Relaxed structures from a DFT study of these cases:
- an O vacancy with 2 N in place of 2 O beside it near the interface of amorphous Al2O3 on amorphous InGaZnO4
- an O vacancy near the interface of amorphous Al2O3 on amorphous InGaZnO4

They can include metastable forms and reference structures, such as a clean host or a free molecule. Learned potentials proposed many of the starting structures, and made any amorphous part.

A periodic cell (Al52Ga20In20N2O155Zn20, charge +2), relaxed in r2SCAN:
269
Lattice="11 0 0 0 11 0 0 0 25.6374" pbc="T T T"
O 7.579 9.48 0.227
O 0.298 9.918 0.218
Ga 8.311 3.754 0.304
In 2.586 3.957 0.489
O 5.699 7.171 0.627
Zn 6.999 0.268 0.714
Zn 3.58 0.562 0.711
In 9.425 9.1 1.031
Ga 5.7 5.296 1.064
O 8.973 5.332 1.089
In 3.586 7.514 1.077
O 1.405 7.727 1.149
O 5.863 3.247 1.171
In 10.956 6.151 1.2
O 3.847 5.382 1.345
O 9.103 2.668 1.601
Zn 0.005 2.904 1.63
O 3.346 9.827 1.602
O 0.426 0.976 1.731
O 3.097 2.23 1.663
Zn 1.467 9.667 1.83
O 0.933 4.474 2.212
O 5.82 0.312 2.369
O 8.763 10.65 2.405
O 9.626 7.568 2.533
Ga 5.777 2.15 2.575
O 6.389 5.577 2.858
Zn 8.435 5.838 2.929
Ga 10.337 0.336 3.045
O 4.288 7.715 3.085
Ga 2.821 2.061 3.451
Zn 8.845 2.92 3.485
O 0.37 9.761 3.478
In 4.257 9.906 3.491
O 1.006 6.732 3.72
O 7.149 2.143 3.817
O 4.576 2.727 3.894
Zn 4.938 4.741 3.926
Ga 1.315 4.892 3.996
Ga 10.708 8.021 3.968
In 7.334 10.955 4.084
O 2.912 0.403 4.178
Zn 2.832 7.153 4.229
O 9.353 4.584 4.255
In 6.017 7.349 4.267
O 10.109 1.512 4.45
O 1.641 3.033 4.432
O 5.995 9.416 4.498
O 3.18 5.233 4.593
O 7.914 6.928 4.969
Zn 1.58 10.241 4.994
O 2.916 8.865 5.095
O 8.746 10.075 5.383
Ga 5.683 2.479 5.486
O 6.119 4.294 5.519
Zn 0.126 3.006 5.706
O 10.634 8.179 5.779
O 6.555 0.949 5.915
O 0.832 4.944 5.929
In 8.245 5.03 5.925
O 5.054 6.866 6.116
In 9.753 0.565 6.368
In 2.781 4.113 6.418
In 8.625 8.27 6.528
O 4.121 2.395 6.622
Zn 0.238 6.57 6.723
O 0.816 10.811 6.703
In 3.847 8.326 6.88
Zn 2.689 0.988 7.1
O 9.753 2.618 7.057
O 1.501 2.605 7.275
Zn 5.628 5.399 7.302
O 4.087 10.442 7.281
O 9.349 6.337 7.378
O 1.722 7.721 7.571
In 6.296 10.832 7.594
O 7.406 4.408 7.745
O 7.025 8.85 7.754
Ga 0.803 9.334 7.83
O 8.406 0.414 8.003
O 3.992 4.56 8.12
In 8.039 2.525 8.411
Ga 4.38 2.713 8.574
O 10.109 9.065 8.583
O 6.037 1.871 8.654
In 0.187 3.005 8.864
Zn 8.44 5.539 8.985
O 4.162 8.335 9.002
O 3.29 1.185 9.173
O 5.979 6.132 9.209
Ga 3.833 10.243 9.172
O 1.92 9.793 9.326
Zn 2.251 7.684 9.522
In 6.28 8.179 9.589
O 10.951 1.09 9.652
O 9.332 3.789 9.662
O 5.659 10.358 9.754
In 9.351 10.836 9.778
Ga 9.992 7.896 10.079
Zn 1.65 0.504 10.235
O 1.556 3.842 10.208
Ga 4.684 5.291 10.189
O 8.312 7.108 10.19
O 0.513 6.949 10.321
O 4.5 3.438 10.403
Zn 6.088 1.167 10.527
O 8.04 1.339 10.479
O 3.208 6.426 10.691
Ga 2.903 2.98 11.255
O 9.794 9.391 11.252
In 1.431 5.483 11.536
In 8.845 2.871 11.595
O 3.326 9.351 11.825
O 2.257 1.368 11.85
O 5.424 5.922 11.921
Zn 7.465 6.327 11.896
Ga 4.235 7.513 11.936
O 5.861 8.511 11.959
O 5.179 1.205 12.203
O 10.743 2.674 12.409
O 8.299 4.705 12.423
Zn 4.945 10.328 12.386
O 2.795 4.196 12.634
Ga 9.768 8.805 12.992
Ga 1.04 1.379 13.205
O 8.243 7.741 13.17
O 0.521 8.113 13.283
Ga 2.202 9.07 13.277
Zn 4.403 4.898 13.394
O 0.371 5.381 13.366
O 3.241 7.286 13.441
N 7.913 2.199 13.522
Ga 6.026 2.001 13.611
Al 10.748 3.808 13.801
Ga 6.646 8.438 13.764
O 5.905 3.818 13.908
O 1.315 10.695 13.886
Al 7.742 4.132 14.024
O 6.251 10.209 14.073
Al 0.579 6.752 14.45
O 9.531 9.909 14.445
In 8.932 0.897 14.714
N 0.614 2.43 14.739
O 9.414 4.095 14.893
O 7.382 5.622 15.014
O 2.986 9.196 15.039
O 5.702 7.655 15.216
Al 3.603 7.485 15.278
O 5.371 1.469 15.351
O 4.157 5.692 15.354
O 10.191 7.156 15.438
O 1.914 6.624 15.539
Al 1.849 10.403 15.66
Al 6.099 10.901 15.693
O 10.574 1.913 15.767
O 3.151 3.402 15.848
Al 5.827 5.732 15.907
Al 9.848 8.901 15.909
Al 8.652 6.418 15.979
Al 2.543 5.063 16.127
O 7.774 0.149 16.285
O 2.259 0.948 16.325
Al 1.628 2.574 16.271
O 8.235 8.203 16.301
Al 4.672 2.723 16.446
O 0.383 9.653 16.416
O 0.746 4.224 16.52
Al 9.89 3.64 16.63
O 5.807 4.073 16.781
O 5.474 9.727 16.813
Al 6.57 8.259 16.928
O 8.171 2.689 17.105
O 8.896 5.119 17.196
O 3.861 7.647 17.237
O 6.609 6.458 17.384
Al 7.352 4.174 17.622
O 2.678 10.096 17.71
Al 7.919 1.082 17.799
O 4.29 1.877 17.939
O 2.624 5.219 17.886
Al 4.154 9.257 17.871
O 1.537 2.473 18.142
Al 0.933 9.532 18.149
Al 2.636 0.938 18.214
Al 2.756 6.87 18.4
O 10.27 3.391 18.477
Al 1.141 4.322 18.503
O 1.349 7.876 18.551
O 6.498 0.531 18.66
O 9.394 0.773 18.716
O 6.843 8.551 18.695
O 10.203 9.047 18.686
O 0.876 0.173 18.917
Al 10.923 1.782 18.923
O 0.066 5.689 18.862
Al 7.212 6.816 19.123
O 7.499 4.607 19.318
Al 9.432 4.985 19.268
Al 10.677 7.376 19.311
O 8.927 6.768 19.383
Al 5.108 1.458 19.511
O 4.583 9.28 19.626
Al 9.498 10.279 19.716
Al 6.405 9.947 19.817
O 3.353 0.792 19.921
O 3.489 6.746 19.989
O 1.867 4.249 20.3
O 5.978 6.344 20.301
O 5.983 2.75 20.468
O 0.473 1.881 20.605
O 8.002 10.236 20.551
Al 1.012 0.138 20.815
Al 6.17 4.577 20.769
Al 4.897 7.718 20.78
O 2.059 9.682 20.847
O 5.576 0.292 20.898
O 9.81 4.63 20.973
Al 2.967 5.445 21.05
O 0.124 7.404 21.022
Al 3.774 10.352 21.015
O 10.445 10.381 21.151
O 6.274 8.728 21.436
Al 1.364 3.041 21.502
O 4.394 4.538 21.609
Al 6.608 1.616 21.837
Al 1.667 8.13 21.795
Al 0.097 5.739 21.854
O 3.678 8.324 22.006
O 1.89 6.279 22.173
Al 7.615 9.608 22.166
O 8.27 2.318 22.255
O 7.193 4.841 22.283
Al 8.86 4.165 22.403
O 2.729 2.434 22.498
O 1.061 0.376 22.61
O 0.541 4.022 22.673
O 3.898 10.922 22.799
Al 4.172 3.36 22.919
Al 10.621 10.211 22.933
O 7 0.087 23.035
O 9.075 9.061 23.024
O 5.628 2.379 23.139
O 9.804 5.911 23.107
Al 2.515 0.853 23.348
O 0.763 8.796 23.287
O 5.041 6.444 23.518
Al 4.168 7.917 23.638
Al 6.588 5.757 23.689
Al 9.299 7.437 23.78
Al 5.372 10.829 23.791
Al 8.721 1.713 23.879
O 10.016 0.531 24.204
O 9.337 3.532 24.19
O 7.593 7.151 24.195
Al 0.113 3.968 24.347
O 5.385 9.115 24.259
O 4.079 3.489 24.684
O 2.848 8.034 24.767
O 2.185 0.57 25.01
Al 5.736 2.652 25.024
Al 1.061 8.37 25.025
O 6.702 4.601 25.075
O 7.526 1.961 25.191
O 1.004 5.175 25.247
Al 6.583 8.215 25.206
O 5.226 0.821 25.267
O 0.606 2.599 25.343
O 10.278 7.651 25.251
Al 0.468 0.761 25.501

A periodic cell (Al52Ga20In20N2O155Zn20, charge +3, net moment 1 μB), relaxed in r2SCAN:
269
Lattice="11 0 0 0 11 0 0 0 25.6374" pbc="T T T"
Ga 8.274 3.734 0.093
O 7.581 9.463 0.213
O 0.299 9.905 0.214
In 2.603 3.973 0.478
O 5.716 7.177 0.636
Zn 6.875 0.165 0.747
Zn 3.532 0.567 0.707
In 9.428 9.102 1.026
O 8.997 5.221 1.148
Ga 5.696 5.298 1.07
In 3.61 7.536 1.077
O 1.432 7.732 1.145
O 5.808 3.235 1.151
In 0.021 6.157 1.238
O 3.848 5.398 1.334
Zn 0.102 2.892 1.602
O 9.145 3.021 1.61
O 3.343 9.838 1.612
O 0.285 0.977 1.681
O 3.014 2.226 1.662
Zn 1.468 9.656 1.823
O 0.941 4.478 2.228
O 5.771 0.302 2.386
O 8.747 10.639 2.402
O 9.633 7.533 2.515
Ga 5.806 2.147 2.563
O 6.397 5.573 2.849
Zn 8.419 5.867 3.005
Ga 10.327 0.291 3.072
O 4.29 7.725 3.092
Ga 2.84 2.061 3.468
O 0.375 9.742 3.471
In 4.24 9.909 3.515
Zn 8.893 2.924 3.559
O 7.223 2.094 3.727
O 1.018 6.726 3.692
O 4.605 2.71 3.881
Zn 4.957 4.737 3.938
Ga 1.329 4.891 4.012
Ga 10.71 7.998 3.965
In 7.335 10.942 4.092
O 2.883 0.396 4.19
Zn 2.84 7.148 4.24
O 9.375 4.607 4.269
In 6.005 7.357 4.286
O 10.123 1.505 4.438
O 1.651 3.038 4.43
O 5.987 9.423 4.515
O 3.196 5.23 4.59
O 7.917 6.93 4.941
Zn 1.566 10.213 5.026
O 2.914 8.849 5.123
O 8.768 10.08 5.38
Ga 5.677 2.48 5.503
O 6.161 4.273 5.487
Zn 0.152 2.993 5.712
O 10.641 8.168 5.766
O 6.593 0.97 5.899
O 0.846 4.955 5.939
In 8.253 5.036 5.94
O 5.057 6.86 6.13
In 9.761 0.562 6.391
In 2.787 4.121 6.431
In 8.631 8.278 6.526
O 4.124 2.388 6.598
Zn 0.247 6.58 6.746
O 0.815 10.793 6.732
In 3.846 8.313 6.917
O 9.744 2.619 7.017
Zn 2.715 0.975 7.094
O 1.501 2.583 7.242
Zn 5.644 5.425 7.335
O 4.117 10.429 7.292
O 9.342 6.361 7.359
O 1.719 7.708 7.625
In 6.314 10.844 7.587
O 7.018 8.855 7.736
O 7.389 4.442 7.75
Ga 0.824 9.333 7.892
O 8.429 0.416 8.04
O 4.021 4.557 8.086
In 8.063 2.556 8.396
Ga 4.422 2.726 8.542
O 6.069 1.86 8.609
O 10.134 9.092 8.645
In 0.234 3.059 8.848
Zn 8.431 5.603 8.978
O 4.166 8.331 9.03
O 3.319 1.204 9.126
Ga 3.855 10.241 9.194
O 5.997 6.152 9.257
O 1.948 9.805 9.358
O 9.376 3.878 9.545
Zn 2.257 7.608 9.585
In 6.29 8.209 9.597
O 10.936 1.194 9.749
O 5.68 10.377 9.786
In 9.366 10.885 9.839
O 1.735 3.887 10.037
Zn 1.65 0.544 10.16
O 8.323 7.172 10.188
Ga 10.024 7.934 10.155
Ga 4.714 5.304 10.251
O 4.626 3.433 10.369
O 0.504 6.924 10.409
Zn 6.13 1.23 10.509
O 8.088 1.476 10.486
O 3.207 6.376 10.754
Ga 2.986 3.02 11.145
O 9.835 9.442 11.312
In 9.004 3.029 11.511
In 1.267 5.306 11.594
O 2.456 1.348 11.714
Zn 7.456 6.448 11.877
O 3.402 9.335 11.86
O 5.436 5.879 11.992
Ga 4.248 7.471 11.976
O 5.918 8.443 11.982
O 10.877 3.521 12.079
O 5.35 1.19 12.243
O 8.232 4.767 12.368
Zn 5.029 10.307 12.37
O 2.859 4.125 12.607
Ga 9.83 8.883 13.074
O 8.31 7.795 13.203
Ga 1.674 1.323 13.301
Ga 2.307 9.021 13.343
N 8.181 1.871 13.393
Zn 4.463 4.803 13.424
O 0.56 8.198 13.435
O 3.274 7.294 13.497
Ga 6.228 1.939 13.649
O 0.478 5.507 13.597
Al 10.835 3.908 13.787
Ga 6.703 8.45 13.811
O 6.114 3.756 13.914
Al 7.791 4.383 14.006
O 1.529 10.678 13.95
O 6.272 10.208 14.092
N 0.932 2.552 14.378
O 9.602 9.96 14.54
Al 0.617 6.87 14.642
O 9.343 3.794 14.79
In 9.284 0.985 14.977
O 7.46 5.753 15.038
O 3.123 9.181 15.109
O 5.446 1.503 15.348
O 4.201 5.658 15.316
Al 3.675 7.47 15.316
O 5.728 7.662 15.263
O 10.201 7.201 15.628
O 1.994 6.692 15.678
Al 6.171 10.927 15.704
O 3.107 3.38 15.839
Al 1.992 10.365 15.759
Al 5.858 5.781 15.914
Al 9.881 8.961 16.016
Al 2.516 5.033 16.118
Al 1.446 2.531 16.197
Al 8.616 6.538 16.175
O 7.824 0.213 16.305
O 2.28 0.981 16.301
O 10.566 1.878 16.359
Al 4.658 2.759 16.421
O 0.704 4.247 16.428
O 8.226 8.329 16.357
O 0.468 9.66 16.427
Al 9.871 3.572 16.694
O 5.803 4.131 16.767
O 5.511 9.777 16.839
Al 6.566 8.305 16.973
O 8.103 2.71 17.213
O 8.911 5.08 17.166
O 3.979 7.635 17.298
O 6.744 6.477 17.369
Al 7.33 4.209 17.647
O 2.722 10.123 17.678
Al 7.914 1.091 17.849
O 4.324 1.908 17.919
O 2.632 5.2 17.88
Al 4.192 9.278 17.888
O 1.55 2.511 18.127
Al 2.658 1.009 18.179
Al 0.976 9.549 18.156
Al 2.788 6.856 18.381
O 10.28 3.434 18.538
Al 1.16 4.311 18.517
O 1.403 7.9 18.559
O 10.222 9.055 18.637
O 6.494 0.511 18.702
O 6.81 8.537 18.747
O 9.37 0.769 18.78
Al 10.918 1.776 18.827
O 0.902 0.185 18.894
O 0.105 5.703 18.857
Al 7.239 6.807 19.16
O 7.488 4.692 19.331
Al 9.471 4.994 19.272
O 8.966 6.788 19.333
Al 10.723 7.387 19.285
Al 5.113 1.474 19.489
O 4.584 9.32 19.658
Al 9.496 10.256 19.707
O 3.397 0.811 19.892
Al 6.404 9.963 19.852
O 3.502 6.743 19.988
O 1.877 4.252 20.305
O 5.988 6.385 20.34
O 5.974 2.8 20.427
O 0.462 1.882 20.557
O 8.013 10.188 20.569
Al 0.983 0.158 20.794
Al 6.162 4.618 20.77
Al 4.883 7.742 20.784
O 2.055 9.716 20.847
O 5.616 0.341 20.953
O 9.795 4.651 20.988
O 0.146 7.42 21
Al 3.753 10.382 21.006
Al 2.967 5.449 21.053
O 10.451 10.342 21.135
Al 1.342 3.034 21.477
O 6.239 8.766 21.494
O 4.399 4.549 21.626
Al 6.582 1.7 21.766
Al 0.106 5.753 21.849
Al 1.677 8.134 21.782
O 3.653 8.327 22.006
O 1.896 6.285 22.176
Al 7.633 9.578 22.177
O 8.242 2.285 22.252
O 7.194 4.819 22.284
Al 8.858 4.112 22.401
O 2.717 2.42 22.473
O 1.027 0.385 22.604
O 0.545 4.022 22.66
O 3.885 10.927 22.795
Al 4.154 3.344 22.9
Al 10.629 10.177 22.91
O 9.086 9.037 23.026
O 7.111 0.096 23.129
O 5.611 2.341 23.133
O 9.864 5.959 23.109
Al 2.488 0.851 23.338
O 0.769 8.782 23.29
O 5.059 6.479 23.53
Al 4.169 7.941 23.63
Al 6.593 5.763 23.668
Al 8.474 1.359 23.782
Al 9.324 7.435 23.794
Al 5.374 10.849 23.76
O 9.951 0.449 24.179
O 9.314 3.647 24.158
O 7.616 7.13 24.209
O 5.4 9.138 24.244
Al 0.088 3.977 24.325
O 4.063 3.468 24.666
O 2.864 8.055 24.774
O 2.15 0.572 25
Al 5.692 2.627 25.03
Al 1.074 8.367 25.023
O 6.678 4.615 25.067
O 7.523 1.951 25.198
Al 6.58 8.202 25.182
O 5.21 0.804 25.265
O 0.535 2.576 25.301
O 1.004 5.151 25.265
O 10.277 7.627 25.29
Al 0.409 0.747 25.452

A periodic cell (Al52Ga20In20N2O155Zn20, charge +4), relaxed in r2SCAN:
269
Lattice="11 0 0 0 11 0 0 0 25.6374" pbc="T T T"
O 7.596 9.474 0.245
O 0.316 9.911 0.222
Ga 8.315 3.756 0.253
In 2.613 3.964 0.498
O 5.718 7.165 0.647
Zn 6.987 0.244 0.732
Zn 3.59 0.566 0.724
In 9.445 9.106 1.044
Ga 5.711 5.286 1.082
O 8.994 5.312 1.104
In 3.6 7.518 1.097
O 5.865 3.248 1.178
In 10.991 6.152 1.21
O 1.423 7.729 1.163
O 3.862 5.386 1.369
O 9.153 2.789 1.625
Zn 0.077 2.89 1.64
O 3.367 9.825 1.614
O 0.412 0.967 1.728
O 3.091 2.232 1.677
Zn 1.488 9.669 1.838
O 0.945 4.485 2.23
O 5.831 0.321 2.389
O 8.78 10.67 2.408
O 9.653 7.557 2.536
Ga 5.808 2.159 2.59
O 6.411 5.576 2.873
Zn 8.45 5.854 2.949
Ga 10.36 0.321 3.073
O 4.316 7.715 3.103
Ga 2.851 2.071 3.473
Zn 8.888 2.912 3.526
O 0.394 9.756 3.49
In 4.282 9.916 3.502
O 1.043 6.741 3.74
O 7.187 2.149 3.817
O 4.606 2.74 3.908
Zn 4.956 4.752 3.937
Ga 1.333 4.897 4.016
Ga 10.729 8.017 3.979
In 7.355 10.962 4.099
O 2.934 0.409 4.189
O 9.381 4.6 4.242
Zn 2.865 7.156 4.25
In 6.048 7.361 4.285
O 1.664 3.043 4.444
O 10.138 1.522 4.457
O 6.017 9.425 4.514
O 3.202 5.241 4.606
O 7.948 6.935 4.973
Zn 1.606 10.245 5.007
O 2.945 8.869 5.098
O 8.782 10.087 5.383
Ga 5.692 2.483 5.51
O 6.15 4.302 5.538
Zn 0.174 2.998 5.737
O 10.649 8.173 5.788
O 6.581 0.962 5.924
O 0.851 4.956 5.947
In 8.306 5.047 5.93
O 5.069 6.867 6.121
In 9.778 0.575 6.383
In 2.802 4.138 6.446
In 8.65 8.289 6.542
O 4.137 2.415 6.637
Zn 0.268 6.584 6.749
O 0.84 10.824 6.71
In 3.875 8.338 6.896
Zn 2.71 0.997 7.118
O 9.774 2.635 7.063
O 1.527 2.622 7.297
Zn 5.661 5.412 7.297
O 4.107 10.451 7.289
O 9.367 6.343 7.395
O 1.75 7.739 7.577
In 6.315 10.84 7.601
O 7.435 4.419 7.732
O 7.04 8.855 7.753
Ga 0.831 9.352 7.848
O 8.429 0.42 8.015
O 4.03 4.581 8.133
In 8.063 2.526 8.417
Ga 4.402 2.724 8.59
O 10.131 9.077 8.583
O 6.063 1.89 8.656
In 0.206 3.029 8.881
Zn 8.411 5.566 8.993
O 4.195 8.343 9.014
O 3.315 1.196 9.179
O 6.029 6.135 9.194
Ga 3.858 10.253 9.186
O 1.946 9.809 9.339
Zn 2.276 7.698 9.531
In 6.311 8.199 9.602
O 10.968 1.118 9.675
O 9.331 3.813 9.664
O 5.688 10.375 9.754
In 9.376 10.848 9.793
Ga 10.02 7.909 10.082
Zn 1.675 0.527 10.24
O 1.566 3.866 10.227
Ga 4.711 5.305 10.179
O 8.336 7.125 10.197
O 0.541 6.966 10.325
O 4.522 3.452 10.411
Zn 6.107 1.182 10.528
O 8.061 1.356 10.494
O 3.24 6.438 10.69
Ga 2.922 3.009 11.265
O 9.816 9.4 11.255
In 8.874 2.894 11.589
In 1.46 5.514 11.553
O 3.357 9.369 11.823
O 2.288 1.391 11.855
O 5.46 5.938 11.907
Zn 7.495 6.346 11.908
Ga 4.265 7.531 11.932
O 5.892 8.527 11.96
O 5.212 1.218 12.207
O 10.762 2.68 12.439
O 8.338 4.72 12.431
Zn 4.974 10.341 12.396
O 2.818 4.221 12.646
Ga 9.795 8.808 12.992
Ga 1.074 1.392 13.207
O 8.269 7.748 13.18
O 0.548 8.126 13.287
Ga 2.227 9.083 13.272
Zn 4.432 4.926 13.387
O 0.389 5.399 13.38
O 3.271 7.299 13.437
N 7.937 2.208 13.523
Ga 6.038 2.02 13.618
Al 10.751 3.838 13.812
Ga 6.675 8.454 13.771
O 5.932 3.839 13.904
O 1.333 10.711 13.884
Al 7.757 4.163 14.026
O 6.281 10.226 14.079
O 9.554 9.909 14.446
Al 0.6 6.772 14.461
In 8.941 0.875 14.694
N 0.595 2.438 14.749
O 9.412 4.093 14.904
O 7.404 5.644 15.022
O 3.01 9.213 15.033
O 5.726 7.673 15.225
O 5.389 1.487 15.349
O 4.181 5.709 15.35
Al 3.629 7.505 15.274
O 1.939 6.643 15.545
O 10.213 7.169 15.453
O 10.585 1.91 15.749
Al 1.868 10.416 15.651
Al 6.115 10.918 15.698
O 3.164 3.417 15.838
Al 5.847 5.759 15.91
Al 9.87 8.914 15.918
Al 8.67 6.442 15.992
Al 2.576 5.083 16.116
O 7.791 0.176 16.286
O 2.274 0.963 16.316
Al 1.653 2.588 16.278
O 8.257 8.224 16.316
Al 4.693 2.745 16.438
O 0.407 9.669 16.415
O 0.751 4.227 16.514
Al 9.888 3.647 16.642
O 5.822 4.096 16.779
O 5.498 9.746 16.825
Al 6.592 8.278 16.939
O 8.189 2.718 17.122
O 8.923 5.141 17.213
O 3.884 7.664 17.238
O 6.638 6.47 17.394
Al 7.361 4.206 17.625
O 2.7 10.115 17.712
Al 7.941 1.103 17.801
O 4.31 1.897 17.928
O 2.635 5.228 17.879
Al 4.174 9.273 17.875
O 1.553 2.479 18.141
Al 0.954 9.55 18.142
Al 2.661 0.953 18.209
Al 2.774 6.881 18.386
O 10.296 3.404 18.488
Al 1.168 4.318 18.504
O 1.366 7.89 18.55
O 6.521 0.552 18.668
O 9.414 0.785 18.721
O 6.861 8.562 18.711
O 10.22 9.059 18.68
O 0.899 0.18 18.928
Al 10.941 1.788 18.934
O 0.097 5.696 18.885
Al 7.231 6.827 19.136
O 7.514 4.639 19.325
Al 9.444 4.988 19.269
Al 10.7 7.397 19.294
O 8.959 6.782 19.394
Al 5.134 1.491 19.498
O 4.6 9.305 19.637
Al 9.514 10.288 19.716
Al 6.426 9.969 19.821
O 3.378 0.834 19.914
O 3.506 6.755 19.975
O 1.888 4.244 20.296
O 5.996 6.368 20.322
O 5.994 2.778 20.472
O 0.486 1.881 20.617
O 8.022 10.244 20.561
Al 1.031 0.138 20.822
Al 6.186 4.598 20.778
Al 4.904 7.742 20.777
O 5.595 0.321 20.901
O 2.113 9.704 20.869
O 9.818 4.638 20.978
Al 2.99 5.447 21.026
O 0.164 7.404 21.017
Al 3.814 10.421 20.998
O 10.476 10.354 21.149
Al 1.389 3.037 21.508
O 6.271 8.757 21.457
O 4.408 4.563 21.631
Al 6.616 1.635 21.837
Al 1.726 8.154 21.815
Al 0.098 5.72 21.867
O 3.679 8.255 22.035
O 1.881 6.275 22.14
Al 7.631 9.617 22.174
O 8.281 2.318 22.253
O 7.209 4.845 22.293
Al 8.865 4.147 22.403
O 2.751 2.432 22.506
O 1.074 0.374 22.62
O 0.558 4.023 22.674
O 3.922 10.916 22.8
Al 4.188 3.368 22.931
Al 10.636 10.205 22.936
O 9.091 9.058 23.027
O 7.03 0.104 23.053
O 9.818 5.921 23.11
O 5.647 2.388 23.151
O 0.782 8.787 23.291
Al 2.535 0.846 23.355
O 5.054 6.425 23.6
Al 6.616 5.753 23.705
Al 4.19 7.91 23.666
Al 9.314 7.441 23.792
Al 5.394 10.825 23.797
Al 8.71 1.675 23.871
O 10.023 0.517 24.204
O 9.35 3.529 24.184
O 7.614 7.146 24.215
O 5.406 9.112 24.272
Al 0.131 3.952 24.351
O 4.094 3.488 24.696
O 2.861 8.027 24.782
O 2.203 0.56 25.017
Al 5.741 2.642 25.037
Al 1.078 8.368 25.036
O 6.726 4.602 25.089
O 7.552 1.964 25.218
Al 6.602 8.211 25.22
O 5.244 0.815 25.276
O 0.614 2.584 25.345
O 1.019 5.162 25.254
O 10.293 7.644 25.266
Al 0.478 0.75 25.495
